Relaxed structures from a DFT study of the reaction O-HfCl3* + H2O → O-HfCl2(OH)* + HCl (co-reactant's ligand exchange; following O-H* + HfCl4 → O-HfCl3* + HCl; the grafted Hf is bonded to two O and one OH of the surface) on hydroxylated monoclinic HfO2(-111), with 2.3 terminal OH and 2.3 bridging OH per nm²

They can include metastable forms and reference structures, such as a clean host or a free molecule. Learned potentials proposed many of the starting structures, and made any amorphous part.

A slab (Cl3H13Hf37O79), relaxed in r2SCAN+rVV10 with the first 45 atoms held:
132
Lattice="11.8704 0 0 -4.9449 11.0328 0 0 0 27.5" pbc="T T F"
H 5.751 0.775 6.004
H 0.148 4.439 6
H 6.411 8.122 6.001
O 6.536 0.742 6.556
O 0.933 4.409 6.553
O 7.196 8.091 6.554
H 7.313 2.317 6.789
H 1.708 5.995 6.787
H -3.897 9.674 6.787
O 7.827 3.063 7.194
O 2.221 6.74 7.193
O -3.384 10.418 7.194
O 10.59 0.437 7.717
O 4.985 4.115 7.717
O -0.62 7.793 7.717
O 4.18 0.523 7.891
O -1.425 4.201 7.891
O 4.84 7.878 7.891
O 1.743 1.992 8.309
Hf 9.5 2.307 8.263
O 8.008 5.67 8.308
Hf 3.895 5.984 8.263
O 2.403 9.348 8.307
Hf -1.71 9.662 8.263
Hf 6.26 0.164 8.485
O 8.253 0.694 8.528
Hf 3.756 2.563 8.468
Hf 0.655 3.841 8.484
O 2.648 4.372 8.528
Hf -1.849 6.241 8.467
Hf 6.92 7.519 8.484
O -2.957 8.05 8.527
Hf 4.416 9.918 8.467
Hf 0.508 0.409 8.787
Hf 6.774 4.087 8.787
Hf 1.168 7.764 8.787
O 5.817 2.116 9.188
O 0.213 5.793 9.187
O 6.478 9.47 9.187
O -0.556 2.245 9.378
O 5.71 5.923 9.378
O 0.104 9.6 9.378
O 8.502 3.201 9.728
O 2.897 6.879 9.728
O -2.708 10.556 9.728
O 3.717 2.786 10.449
O -1.895 6.463 10.426
O 4.351 10.128 10.436
O 6.621 0.165 10.809
O 1.028 3.829 10.797
O 7.269 7.504 10.776
O 0.2 0.303 10.939
O 6.472 3.967 10.949
O 0.869 7.665 10.943
Hf 5.481 1.989 11.324
Hf -0.098 5.656 11.29
Hf 6.133 9.336 11.307
Hf -0.264 2.287 11.53
O -1.388 4.1 11.549
Hf 5.997 5.957 11.541
O 4.215 0.413 11.583
O 4.876 7.763 11.6
Hf 0.399 9.65 11.561
O 9.621 1.686 11.702
Hf 8.522 3.507 11.733
O 4.029 5.352 11.707
O -1.573 9.038 11.7
Hf -2.699 10.85 11.739
Hf 2.899 7.181 11.763
Hf 8.383 0.093 12.012
Hf 2.782 3.79 12.025
Hf -2.85 7.473 11.963
O 1.776 1.794 12.342
O 8.038 5.483 12.326
O 2.412 9.161 12.385
O 1.632 5.636 12.504
O -3.98 9.295 12.481
O 7.237 1.945 12.567
O -1.068 6.663 12.84
O 4.569 2.918 12.946
O 5.185 10.32 12.868
O -0.25 2.645 13.533
O 6 6.243 13.564
O 0.4 10.011 13.604
O 8.851 3.584 13.878
O 3.19 7.211 13.916
O -2.424 10.835 13.881
O 8.039 0.002 14.142
O 2.436 3.705 14.104
O -3.196 7.337 14.068
Hf 1.456 1.703 14.458
Hf 7.744 5.386 14.477
Hf 2.106 9.077 14.569
Hf 7.685 1.993 14.698
O 6.253 8.743 14.741
Hf -3.653 9.291 14.733
O 0.009 5.107 14.754
Hf 1.994 5.631 14.813
Hf -1.116 6.889 14.798
O 0.232 0.12 14.855
O 6.538 3.778 14.866
Hf 5.151 10.573 14.904
Hf 4.501 3.266 14.971
Hf -1.223 3.519 15.023
Hf 4.989 7.161 15.018
O 0.885 7.48 14.999
Hf -0.717 10.756 15.073
O 5.71 1.39 15.282
O 9.697 1.627 15.295
O -1.589 8.891 15.348
O 3.26 1.64 15.371
O 4.075 5.285 15.408
O -2.34 5.355 15.568
O 3.897 8.974 15.587
O 0.428 2.716 16.071
O 6.684 6.38 16.09
O 1.152 10.109 16.154
H 0.952 3.451 16.49
H 7.189 7.06 16.571
O 1.728 5.003 16.726
O 7.724 1.753 16.838
O -3.967 9.029 16.766
H 6.608 9.916 17.133
O 5.724 10.414 17.099
H 8.593 1.629 17.234
Hf 6.055 0.679 17.332
H 2.495 4.932 17.301
H -3.199 9.14 17.338
H 5.097 9.902 17.623
Cl 4.971 3 17.662
Cl -1.227 10.906 17.735
Cl 2.251 10.936 19.256

A slab (Cl3H13Hf37O79), relaxed in r2SCAN+rVV10 with the first 45 atoms held:
132
Lattice="11.8704 0 0 -4.9449 11.0328 0 0 0 27.5" pbc="T T F"
H 5.751 0.775 6.004
H 0.148 4.439 6
H 6.411 8.122 6.001
O 6.536 0.742 6.556
O 0.933 4.409 6.553
O 7.196 8.091 6.554
H 7.313 2.317 6.789
H 1.708 5.995 6.787
H -3.897 9.674 6.787
O 7.827 3.063 7.194
O 2.221 6.74 7.193
O -3.384 10.418 7.194
O 10.59 0.437 7.717
O 4.985 4.115 7.717
O -0.62 7.793 7.717
O 4.18 0.523 7.891
O -1.425 4.201 7.891
O 4.84 7.878 7.891
O 1.743 1.992 8.309
Hf 9.5 2.307 8.263
O 8.008 5.67 8.308
Hf 3.895 5.984 8.263
O 2.403 9.348 8.307
Hf -1.71 9.662 8.263
Hf 6.26 0.164 8.485
O 8.253 0.694 8.528
Hf 3.756 2.563 8.468
Hf 0.655 3.841 8.484
O 2.648 4.372 8.528
Hf -1.849 6.241 8.467
Hf 6.92 7.519 8.484
O -2.957 8.05 8.527
Hf 4.416 9.918 8.467
Hf 0.508 0.409 8.787
Hf 6.774 4.087 8.787
Hf 1.168 7.764 8.787
O 5.817 2.116 9.188
O 0.213 5.793 9.187
O 6.478 9.47 9.187
O -0.556 2.245 9.378
O 5.71 5.923 9.378
O 0.104 9.6 9.378
O 8.502 3.201 9.728
O 2.897 6.879 9.728
O -2.708 10.556 9.728
O 3.713 2.785 10.449
O -1.899 6.449 10.426
O 4.35 10.12 10.43
O 6.613 0.166 10.8
O 1.025 3.829 10.807
O 7.269 7.496 10.768
O 0.199 0.304 10.938
O 6.47 3.969 10.944
O 0.868 7.661 10.941
Hf 5.472 1.992 11.32
Hf -0.098 5.653 11.29
Hf 6.15 9.323 11.283
Hf 5.993 5.953 11.544
O 4.216 0.41 11.597
Hf -0.268 2.287 11.559
O -1.384 4.095 11.573
O 4.878 7.766 11.601
Hf 0.396 9.643 11.56
O 9.614 1.685 11.692
Hf 8.523 3.509 11.737
O 4.025 5.352 11.709
O -1.572 9.035 11.695
Hf -2.705 10.845 11.742
Hf 2.901 7.182 11.765
Hf 8.36 0.104 11.977
Hf 2.778 3.786 12.03
Hf -2.851 7.475 11.961
O 1.781 1.789 12.343
O 8.031 5.477 12.332
O 2.417 9.158 12.371
O 1.631 5.64 12.518
O -3.985 9.294 12.467
O 7.236 1.958 12.554
O -1.061 6.664 12.831
O 5.198 10.346 12.828
O 4.568 2.924 12.937
O -0.269 2.58 13.575
O 5.986 6.243 13.567
O 0.414 10 13.602
O 8.871 3.576 13.912
O 3.193 7.226 13.933
O -2.448 10.815 13.893
O -3.192 7.339 14.044
O 2.429 3.698 14.103
O 3.08 11.03 14.088
Hf 1.449 1.674 14.464
Hf 7.733 5.392 14.483
Hf 2.113 9.083 14.573
Hf 7.693 1.978 14.692
O 6.25 8.737 14.702
O -0.007 5.085 14.778
Hf 1.991 5.625 14.806
Hf -1.115 6.894 14.784
Hf -3.653 9.262 14.785
Hf 5.16 10.556 14.784
O 6.538 3.773 14.853
O 0.232 0.084 14.986
Hf 4.503 3.264 14.96
Hf 4.996 7.159 15.036
O 0.892 7.473 14.999
Hf -1.239 3.511 15.109
Hf -0.715 10.754 15.06
O 5.714 1.39 15.268
O 9.696 1.549 15.285
O 3.274 1.633 15.346
O -1.551 8.885 15.33
O 4.06 5.283 15.408
O -2.362 5.404 15.579
O 3.938 9.032 15.582
O 0.515 2.69 16.074
O 6.685 6.387 16.084
O 1.173 10.117 16.155
H 1.043 3.453 16.443
H 7.203 7.119 16.509
O 1.72 4.993 16.735
O 7.972 8.691 16.711
O 7.699 1.798 16.831
Hf 6.047 0.698 17.324
H 8.559 1.792 17.262
H 2.514 4.923 17.276
H -3.145 8.765 17.303
O 10.199 3.545 17.366
Cl 4.931 3.005 17.649
H -1.963 4.43 17.624
Cl -1.235 10.896 17.701
H -0.871 3.317 17.857
Cl 7.082 0.042 19.341

A slab (Cl3H13Hf37O79), relaxed in r2SCAN+rVV10 with the first 45 atoms held:
132
Lattice="11.8704 0 0 -4.9449 11.0328 0 0 0 27.5" pbc="T T F"
H 5.751 0.775 6.004
H 0.148 4.439 6
H 6.411 8.122 6.001
O 6.536 0.742 6.556
O 0.933 4.409 6.553
O 7.196 8.091 6.554
H 7.313 2.317 6.789
H 1.708 5.995 6.787
H -3.897 9.674 6.787
O 7.827 3.063 7.194
O 2.221 6.74 7.193
O -3.384 10.418 7.194
O 10.59 0.437 7.717
O 4.985 4.115 7.717
O -0.62 7.793 7.717
O 4.18 0.523 7.891
O -1.425 4.201 7.891
O 4.84 7.878 7.891
O 1.743 1.992 8.309
Hf 9.5 2.307 8.263
O 8.008 5.67 8.308
Hf 3.895 5.984 8.263
O 2.403 9.348 8.307
Hf -1.71 9.662 8.263
Hf 6.26 0.164 8.485
O 8.253 0.694 8.528
Hf 3.756 2.563 8.468
Hf 0.655 3.841 8.484
O 2.648 4.372 8.528
Hf -1.849 6.241 8.467
Hf 6.92 7.519 8.484
O -2.957 8.05 8.527
Hf 4.416 9.918 8.467
Hf 0.508 0.409 8.787
Hf 6.774 4.087 8.787
Hf 1.168 7.764 8.787
O 5.817 2.116 9.188
O 0.213 5.793 9.187
O 6.478 9.47 9.187
O -0.556 2.245 9.378
O 5.71 5.923 9.378
O 0.104 9.6 9.378
O 8.502 3.201 9.728
O 2.897 6.879 9.728
O -2.708 10.556 9.728
O -1.9 6.445 10.424
O 4.348 10.115 10.428
O 3.712 2.783 10.451
O 6.612 0.169 10.801
O 1.023 3.825 10.809
O 7.269 7.494 10.767
O 0.199 0.308 10.936
O 6.471 3.966 10.945
O 0.867 7.661 10.939
Hf 5.47 1.994 11.321
Hf -0.097 5.653 11.289
Hf 6.151 9.321 11.279
Hf 5.993 5.95 11.543
O 4.216 0.413 11.601
Hf -0.27 2.286 11.568
O -1.384 4.093 11.578
O 4.881 7.763 11.605
Hf 0.395 9.643 11.559
O 9.61 1.683 11.689
Hf 8.527 3.507 11.738
O 4.026 5.349 11.704
O -1.572 9.04 11.693
Hf -2.707 10.852 11.742
Hf 2.901 7.177 11.765
Hf 8.359 0.1 11.974
Hf 2.774 3.788 12.033
Hf -2.849 7.48 11.954
O 8.034 5.473 12.33
O 1.773 1.794 12.352
O 2.419 9.152 12.367
O 1.631 5.638 12.512
O -3.983 9.301 12.46
O 7.235 1.959 12.564
O -1.058 6.67 12.822
O 5.199 10.345 12.817
O 4.573 2.929 12.944
O -0.29 2.565 13.589
O 5.983 6.225 13.567
O 0.415 9.997 13.599
O 8.874 3.57 13.928
O 3.195 7.217 13.936
O -2.447 10.827 13.893
O -3.196 7.348 14.026
O 2.424 3.698 14.104
O 3.078 11.02 14.081
Hf 1.439 1.683 14.476
Hf 7.737 5.395 14.473
Hf 2.116 9.074 14.565
Hf 7.68 1.968 14.685
O 6.253 8.724 14.686
O -0.016 5.083 14.781
Hf 1.986 5.616 14.824
Hf -1.109 6.909 14.774
Hf -3.648 9.262 14.78
Hf 5.169 10.54 14.77
O 6.554 3.763 14.889
O 0.233 0.075 14.984
Hf 4.507 3.26 14.964
Hf 4.998 7.149 15.037
O 0.895 7.471 14.993
Hf -1.24 3.508 15.143
Hf -0.715 10.764 15.052
O 5.713 1.381 15.264
O 9.688 1.516 15.295
O -1.551 8.893 15.321
O 3.268 1.645 15.359
O 4.069 5.273 15.412
O -2.364 5.455 15.565
O 3.942 9.028 15.581
O 0.481 2.689 16.08
O 6.692 6.384 16.081
O 1.171 10.102 16.151
H 0.985 3.417 16.528
H 7.21 7.122 16.499
O 1.727 5.016 16.742
O 7.97 8.678 16.7
O 7.772 1.67 16.871
H 8.633 1.241 16.984
Hf 6.04 0.646 17.349
O 9.785 3.6 17.282
H 9.451 4.514 17.269
H 2.494 4.966 17.319
H -3.159 8.751 17.307
H 9.025 3.039 17.509
Cl 5.035 2.983 17.664
Cl -1.253 10.896 17.687
Cl 2.082 10.939 19.352

A slab (Cl2H12Hf37O79), relaxed in r2SCAN+rVV10 with the first 45 atoms held:
130
Lattice="11.8704 0 0 -4.9449 11.0328 0 0 0 27.5" pbc="T T F"
H 5.751 0.775 6.004
H 0.148 4.439 6
H 6.411 8.122 6.001
O 6.536 0.742 6.556
O 0.933 4.409 6.553
O 7.196 8.091 6.554
H 7.313 2.317 6.789
H 1.708 5.995 6.787
H -3.897 9.674 6.787
O 7.827 3.063 7.194
O 2.221 6.74 7.193
O -3.384 10.418 7.194
O 10.59 0.437 7.717
O 4.985 4.115 7.717
O -0.62 7.793 7.717
O 4.18 0.523 7.891
O -1.425 4.201 7.891
O 4.84 7.878 7.891
O 1.743 1.992 8.309
Hf 9.5 2.307 8.263
O 8.008 5.67 8.308
Hf 3.895 5.984 8.263
O 2.403 9.348 8.307
Hf -1.71 9.662 8.263
Hf 6.26 0.164 8.485
O 8.253 0.694 8.528
Hf 3.756 2.563 8.468
Hf 0.655 3.841 8.484
O 2.648 4.372 8.528
Hf -1.849 6.241 8.467
Hf 6.92 7.519 8.484
O -2.957 8.05 8.527
Hf 4.416 9.918 8.467
Hf 0.508 0.409 8.787
Hf 6.774 4.087 8.787
Hf 1.168 7.764 8.787
O 5.817 2.116 9.188
O 0.213 5.793 9.187
O 6.478 9.47 9.187
O -0.556 2.245 9.378
O 5.71 5.923 9.378
O 0.104 9.6 9.378
O 8.502 3.201 9.728
O 2.897 6.879 9.728
O -2.708 10.556 9.728
O 3.71 2.781 10.449
O -1.898 6.459 10.429
O 4.354 10.12 10.429
O 6.609 0.165 10.798
O 1.024 3.829 10.801
O 7.274 7.499 10.773
O 0.2 0.301 10.934
O 6.47 3.969 10.946
O 0.867 7.662 10.945
Hf 5.47 1.988 11.322
Hf -0.101 5.658 11.294
Hf 6.154 9.323 11.284
Hf -0.268 2.284 11.53
Hf 5.997 5.954 11.545
O 4.214 0.409 11.605
O -1.386 4.096 11.569
O 4.884 7.765 11.603
Hf 0.397 9.643 11.574
O 9.613 1.684 11.68
Hf 8.518 3.505 11.734
O 4.031 5.351 11.708
O -1.574 9.037 11.705
Hf -2.703 10.843 11.747
Hf 2.903 7.183 11.762
Hf 8.358 0.104 11.975
Hf 2.778 3.789 12.027
Hf -2.85 7.474 11.979
O 1.766 1.79 12.348
O 8.037 5.477 12.334
O 2.432 9.159 12.361
O 1.637 5.641 12.507
O -3.982 9.295 12.482
O 7.228 1.951 12.55
O -1.067 6.663 12.843
O 5.207 10.355 12.825
O 4.558 2.92 12.943
O -0.282 2.585 13.548
O 5.997 6.239 13.569
O 0.432 9.99 13.607
O 8.847 3.553 13.885
O 3.204 7.224 13.93
O -2.456 10.846 13.909
O 8.045 0.007 14.089
O 2.421 3.694 14.099
O -3.201 7.325 14.079
Hf 1.438 1.688 14.468
Hf 7.744 5.374 14.484
Hf 2.113 9.076 14.566
Hf 7.668 1.976 14.705
O 0.008 5.08 14.739
O 6.251 8.747 14.709
Hf 1.996 5.624 14.809
Hf -1.111 6.88 14.803
Hf -3.638 9.269 14.801
Hf 5.159 10.562 14.779
O 6.53 3.774 14.876
O 0.223 0.096 14.997
Hf 4.494 3.258 14.966
Hf -1.232 3.505 15.034
Hf 5.002 7.16 15.026
O 0.9 7.461 14.996
Hf -0.721 10.764 15.084
O 5.698 1.385 15.23
O 9.689 1.583 15.339
O -1.54 8.874 15.289
O 3.223 1.657 15.399
O 4.074 5.279 15.405
O -2.338 5.333 15.567
O 3.95 9.034 15.58
O 0.419 2.717 16.089
O 6.7 6.389 16.089
O 1.213 10.084 16.145
H 0.948 3.468 16.482
H 7.246 7.071 16.531
O 1.723 4.982 16.718
O 7.673 1.768 16.842
O -3.786 8.871 16.76
O 4.054 0.011 17.233
H 8.548 1.655 17.225
Hf 6.028 0.627 17.335
H 2.491 4.914 17.293
H 3.393 0.684 17.438
H 7.423 9.195 17.373
Cl 4.887 2.942 17.68
Cl 1.973 10.985 19.41

A slab (Cl2H12Hf37O79), relaxed in r2SCAN+rVV10 with the first 45 atoms held:
130
Lattice="11.8704 0 0 -4.9449 11.0328 0 0 0 27.5" pbc="T T F"
H 5.751 0.775 6.004
H 0.148 4.439 6
H 6.411 8.122 6.001
O 6.536 0.742 6.556
O 0.933 4.409 6.553
O 7.196 8.091 6.554
H 7.313 2.317 6.789
H 1.708 5.995 6.787
H -3.897 9.674 6.787
O 7.827 3.063 7.194
O 2.221 6.74 7.193
O -3.384 10.418 7.194
O 10.59 0.437 7.717
O 4.985 4.115 7.717
O -0.62 7.793 7.717
O 4.18 0.523 7.891
O -1.425 4.201 7.891
O 4.84 7.878 7.891
O 1.743 1.992 8.309
Hf 9.5 2.307 8.263
O 8.008 5.67 8.308
Hf 3.895 5.984 8.263
O 2.403 9.348 8.307
Hf -1.71 9.662 8.263
Hf 6.26 0.164 8.485
O 8.253 0.694 8.528
Hf 3.756 2.563 8.468
Hf 0.655 3.841 8.484
O 2.648 4.372 8.528
Hf -1.849 6.241 8.467
Hf 6.92 7.519 8.484
O -2.957 8.05 8.527
Hf 4.416 9.918 8.467
Hf 0.508 0.409 8.787
Hf 6.774 4.087 8.787
Hf 1.168 7.764 8.787
O 5.817 2.116 9.188
O 0.213 5.793 9.187
O 6.478 9.47 9.187
O -0.556 2.245 9.378
O 5.71 5.923 9.378
O 0.104 9.6 9.378
O 8.502 3.201 9.728
O 2.897 6.879 9.728
O -2.708 10.556 9.728
O 3.707 2.776 10.45
O -1.899 6.454 10.428
O 4.354 10.121 10.43
O 6.608 0.166 10.799
O 1.023 3.825 10.803
O 7.271 7.497 10.771
O 0.201 0.302 10.934
O 6.47 3.968 10.947
O 0.867 7.662 10.943
Hf 5.471 1.99 11.323
Hf -0.1 5.656 11.293
Hf 6.15 9.323 11.285
Hf -0.268 2.283 11.533
Hf 5.995 5.953 11.546
O 4.216 0.409 11.619
O -1.386 4.097 11.574
O 4.882 7.766 11.606
Hf 0.399 9.641 11.571
O 9.612 1.686 11.681
Hf 8.517 3.506 11.737
O 4.028 5.352 11.705
O -1.575 9.036 11.696
Hf -2.704 10.842 11.745
Hf 2.902 7.185 11.764
Hf 8.359 0.104 11.978
Hf 2.777 3.789 12.029
Hf -2.85 7.473 11.969
O 8.036 5.477 12.337
O 1.767 1.785 12.357
O 2.431 9.163 12.361
O 1.635 5.641 12.506
O -3.983 9.291 12.475
O 7.227 1.95 12.557
O -1.06 6.673 12.836
O 5.207 10.358 12.83
O 4.562 2.93 12.938
O -0.283 2.583 13.55
O 5.992 6.234 13.568
O 0.416 9.964 13.611
O 8.845 3.553 13.891
O 3.194 7.222 13.931
O -2.46 10.817 13.905
O 8.045 0.005 14.092
O 2.416 3.698 14.099
O -3.184 7.332 14.066
Hf 1.436 1.685 14.478
Hf 7.734 5.379 14.492
Hf 2.112 9.08 14.577
Hf 7.673 1.972 14.711
O 0 5.087 14.731
O 6.253 8.741 14.685
Hf 1.992 5.628 14.809
Hf -1.112 6.883 14.795
Hf -3.654 9.259 14.794
Hf 5.162 10.557 14.788
O 6.533 3.767 14.883
O 0.226 0.091 14.998
Hf 4.489 3.267 14.962
Hf -1.233 3.508 15.032
Hf 4.998 7.158 15.031
O 0.891 7.466 15.011
Hf -0.733 10.775 15.061
O 5.69 1.38 15.24
O 9.687 1.584 15.342
O 3.243 1.652 15.355
O 4.063 5.281 15.403
O -1.559 8.884 15.382
O -2.339 5.345 15.568
O 3.958 9.027 15.577
O 0.418 2.723 16.083
O 6.684 6.384 16.079
O 1.25 10.097 16.151
H 0.946 3.467 16.486
H 7.193 7.118 16.511
O 1.71 4.994 16.72
O 7.924 8.694 16.72
O 7.676 1.734 16.856
H 8.56 1.613 17.216
O -0.948 10.962 17.218
Hf 5.98 0.666 17.321
H 2.476 4.916 17.296
H -3.219 8.709 17.344
H -0.953 10.061 17.567
Cl 4.859 2.951 17.652
Cl 1.76 10.972 19.441

A slab (Cl2H12Hf37O79), relaxed in r2SCAN+rVV10 with the first 45 atoms held:
130
Lattice="11.8704 0 0 -4.9449 11.0328 0 0 0 27.5" pbc="T T F"
H 5.751 0.775 6.004
H 0.148 4.439 6
H 6.411 8.122 6.001
O 6.536 0.742 6.556
O 0.933 4.409 6.553
O 7.196 8.091 6.554
H 7.313 2.317 6.789
H 1.708 5.995 6.787
H -3.897 9.674 6.787
O 7.827 3.063 7.194
O 2.221 6.74 7.193
O -3.384 10.418 7.194
O 10.59 0.437 7.717
O 4.985 4.115 7.717
O -0.62 7.793 7.717
O 4.18 0.523 7.891
O -1.425 4.201 7.891
O 4.84 7.878 7.891
O 1.743 1.992 8.309
Hf 9.5 2.307 8.263
O 8.008 5.67 8.308
Hf 3.895 5.984 8.263
O 2.403 9.348 8.307
Hf -1.71 9.662 8.263
Hf 6.26 0.164 8.485
O 8.253 0.694 8.528
Hf 3.756 2.563 8.468
Hf 0.655 3.841 8.484
O 2.648 4.372 8.528
Hf -1.849 6.241 8.467
Hf 6.92 7.519 8.484
O -2.957 8.05 8.527
Hf 4.416 9.918 8.467
Hf 0.508 0.409 8.787
Hf 6.774 4.087 8.787
Hf 1.168 7.764 8.787
O 5.817 2.116 9.188
O 0.213 5.793 9.187
O 6.478 9.47 9.187
O -0.556 2.245 9.378
O 5.71 5.923 9.378
O 0.104 9.6 9.378
O 8.502 3.201 9.728
O 2.897 6.879 9.728
O -2.708 10.556 9.728
O 3.709 2.78 10.45
O -1.898 6.455 10.428
O 4.354 10.123 10.431
O 6.61 0.165 10.8
O 1.024 3.828 10.801
O 7.272 7.499 10.771
O 0.2 0.301 10.934
O 6.469 3.968 10.947
O 0.868 7.663 10.944
Hf 5.472 1.989 11.322
Hf -0.1 5.657 11.292
Hf 6.151 9.324 11.285
Hf -0.27 2.284 11.53
Hf 5.996 5.955 11.547
O 4.215 0.409 11.606
O -1.387 4.097 11.57
O 4.882 7.766 11.602
Hf 0.398 9.643 11.573
O 9.613 1.685 11.682
Hf 8.517 3.507 11.737
O 4.03 5.351 11.708
O -1.574 9.036 11.699
Hf -2.702 10.843 11.745
Hf 2.904 7.183 11.763
Hf 8.359 0.105 11.98
Hf 2.777 3.789 12.027
Hf -2.85 7.473 11.97
O 1.765 1.789 12.348
O 8.034 5.478 12.335
O 2.431 9.16 12.364
O 1.637 5.64 12.506
O -3.982 9.294 12.477
O 7.228 1.951 12.554
O -1.061 6.669 12.837
O 5.205 10.354 12.833
O 4.558 2.921 12.943
O -0.283 2.587 13.547
O 5.994 6.244 13.569
O 0.422 9.978 13.609
O 8.844 3.557 13.889
O 3.199 7.223 13.931
O -2.449 10.836 13.904
O 8.043 0.006 14.095
O 2.419 3.695 14.097
O -3.189 7.329 14.063
Hf 1.435 1.688 14.466
Hf 7.737 5.383 14.492
Hf 2.113 9.075 14.567
Hf 7.668 1.977 14.709
O 0.004 5.085 14.735
O 6.253 8.747 14.706
Hf 1.994 5.625 14.807
Hf -1.112 6.884 14.796
Hf -3.646 9.264 14.787
Hf 5.161 10.56 14.791
O 6.529 3.775 14.879
O 0.228 0.097 14.99
Hf 4.492 3.26 14.964
Hf -1.235 3.508 15.032
Hf 5.002 7.16 15.036
O 0.894 7.464 14.999
Hf -0.721 10.767 15.081
O 5.695 1.384 15.23
O 9.688 1.586 15.339
O -1.554 8.884 15.34
O 3.221 1.657 15.395
O 4.069 5.278 15.403
O -2.338 5.344 15.567
O 3.948 9.031 15.579
O 0.419 2.72 16.084
O 6.692 6.391 16.084
O 1.202 10.082 16.149
H 0.947 3.47 16.479
H 7.206 7.117 16.519
O 1.715 4.988 16.718
O -3.895 8.722 16.719
O 7.672 1.752 16.846
O 4.033 0.018 17.237
H 8.547 1.64 17.228
Hf 6.02 0.624 17.339
H 2.481 4.925 17.297
H -3.129 8.742 17.299
H 3.4 0.723 17.423
Cl 4.883 2.94 17.679
Cl 1.929 10.979 19.424

A slab (Cl3H13Hf37O79), relaxed in r2SCAN+rVV10 with the first 45 atoms held:
132
Lattice="11.8704 0 0 -4.9449 11.0328 0 0 0 27.5" pbc="T T F"
H 5.751 0.775 6.004
H 0.148 4.439 6
H 6.411 8.122 6.001
O 6.536 0.742 6.556
O 0.933 4.409 6.553
O 7.196 8.091 6.554
H 7.313 2.317 6.789
H 1.708 5.995 6.787
H -3.897 9.674 6.787
O 7.827 3.063 7.194
O 2.221 6.74 7.193
O -3.384 10.418 7.194
O 10.59 0.437 7.717
O 4.985 4.115 7.717
O -0.62 7.793 7.717
O 4.18 0.523 7.891
O -1.425 4.201 7.891
O 4.84 7.878 7.891
O 1.743 1.992 8.309
Hf 9.5 2.307 8.263
O 8.008 5.67 8.308
Hf 3.895 5.984 8.263
O 2.403 9.348 8.307
Hf -1.71 9.662 8.263
Hf 6.26 0.164 8.485
O 8.253 0.694 8.528
Hf 3.756 2.563 8.468
Hf 0.655 3.841 8.484
O 2.648 4.372 8.528
Hf -1.849 6.241 8.467
Hf 6.92 7.519 8.484
O -2.957 8.05 8.527
Hf 4.416 9.918 8.467
Hf 0.508 0.409 8.787
Hf 6.774 4.087 8.787
Hf 1.168 7.764 8.787
O 5.817 2.116 9.188
O 0.213 5.793 9.187
O 6.478 9.47 9.187
O -0.556 2.245 9.378
O 5.71 5.923 9.378
O 0.104 9.6 9.378
O 8.502 3.201 9.728
O 2.897 6.879 9.728
O -2.708 10.556 9.728
O 3.712 2.793 10.449
O -1.898 6.463 10.43
O 4.358 10.124 10.43
O 6.613 0.169 10.792
O 1.025 3.83 10.81
O 7.28 7.499 10.779
O 0.203 0.301 10.938
O 6.469 3.97 10.947
O 0.869 7.665 10.945
Hf 5.47 1.991 11.321
Hf -0.115 5.668 11.313
Hf 6.16 9.321 11.286
Hf -0.266 2.289 11.531
Hf 5.999 5.959 11.546
O 4.207 0.414 11.573
O -1.39 4.092 11.561
O 4.883 7.769 11.589
Hf 0.397 9.648 11.556
O 9.616 1.685 11.683
Hf 8.515 3.507 11.734
O 4.029 5.353 11.711
O -1.566 9.038 11.72
Hf -2.704 10.842 11.743
Hf 2.907 7.188 11.757
Hf 8.363 0.109 11.971
Hf 2.779 3.788 12.029
Hf -2.829 7.461 11.999
O 8.029 5.477 12.34
O 1.774 1.792 12.35
O 2.425 9.169 12.361
O 1.643 5.642 12.511
O -3.978 9.287 12.49
O 7.223 1.947 12.552
O 5.204 10.349 12.835
O 4.555 2.915 12.95
O -1.08 6.628 12.864
O -0.264 2.6 13.548
O 5.984 6.248 13.571
O 0.44 10.079 13.58
O 8.847 3.54 13.87
O 3.235 7.237 13.911
O -2.457 10.85 13.893
O 8.051 0.019 14.093
O 2.415 3.705 14.12
O -3.191 7.324 14.099
Hf 1.452 1.689 14.467
Hf 7.733 5.377 14.488
Hf 2.121 9.103 14.542
Hf 7.682 1.981 14.704
O 6.25 8.753 14.72
O 0.017 5.093 14.787
Hf 2 5.666 14.754
O 0.9 7.51 14.81
Hf -3.646 9.272 14.792
Hf 5.165 10.566 14.792
O 6.528 3.768 14.867
Hf -1.132 6.886 14.899
O 0.231 0.104 14.989
Hf 4.494 3.272 14.974
Hf -1.236 3.518 15.024
Hf 5.007 7.166 15.043
Hf -0.713 10.777 15.038
O 5.704 1.388 15.279
O 9.699 1.593 15.335
O -1.545 8.92 15.3
O 3.253 1.651 15.376
O 4.037 5.284 15.418
O -2.368 5.284 15.554
O 3.936 9.041 15.58
O 0.419 2.713 16.101
O 6.686 6.379 16.085
O 1.149 10.091 16.149
H 0.93 3.411 16.55
H 7.209 7.1 16.519
O -3.885 8.687 16.709
O 7.698 1.743 16.844
O 1.655 5.391 16.781
O -0.497 6.89 17.086
H 8.567 1.63 17.24
H 0.328 6.319 17.154
Hf 6.028 0.671 17.333
H -0.217 7.788 17.314
H -3.148 8.735 17.324
H 2.42 5.35 17.362
Cl 4.933 2.98 17.662
Cl -1.25 10.863 17.703
Cl 2.118 10.973 19.321
